Relaxed surfaces of ZrBaAl2O6 (P-1)

Miller indices refer to the conventional cell with roughly a = 5.7 Å, b = 5.7 Å, c = 10.3 Å, alpha = 84.6°, beta = 85.5°, gamma = 120.0°. A slab's termination, or an adsorbate's site, needn't be the most stable one. Unless it was free, the lattice is the bulk crystal's, which may come from another functional.

A (001) slab with H2O added as an adsorbate (Al4Ba2H2O13Zr2), relaxed in r2SCAN with the first 11 atoms held:
23
Lattice="5.6765 0 0 2.8337 4.9249 0 0 0 23.6237" pbc="T T F"
Ba 4.674 1.61 6.793
O 3.29 4.025 6.992
O 6.128 4.12 6.993
O 1.744 1.609 7.184
Al 7.522 3.285 7.668
Al 4.682 4.858 7.668
O 4.116 1.608 9.31
O 7.599 3.571 9.4
O 4.76 4.571 9.4
Zr 3.65 0.036 10.562
Zr 3.645 3.18 10.561
O 5.366 3.576 11.728
O 8.213 4.573 11.721
O 3.194 1.609 11.816
Al 8.278 4.867 13.443
Al 5.462 3.279 13.45
O 5.537 1.61 13.944
O 4.025 4.064 14.143
O 6.856 4.103 14.132
Ba 2.613 1.578 14.408
H 3.734 3.708 15.79
O 3.455 3.209 16.602
H 2.786 3.76 17.018
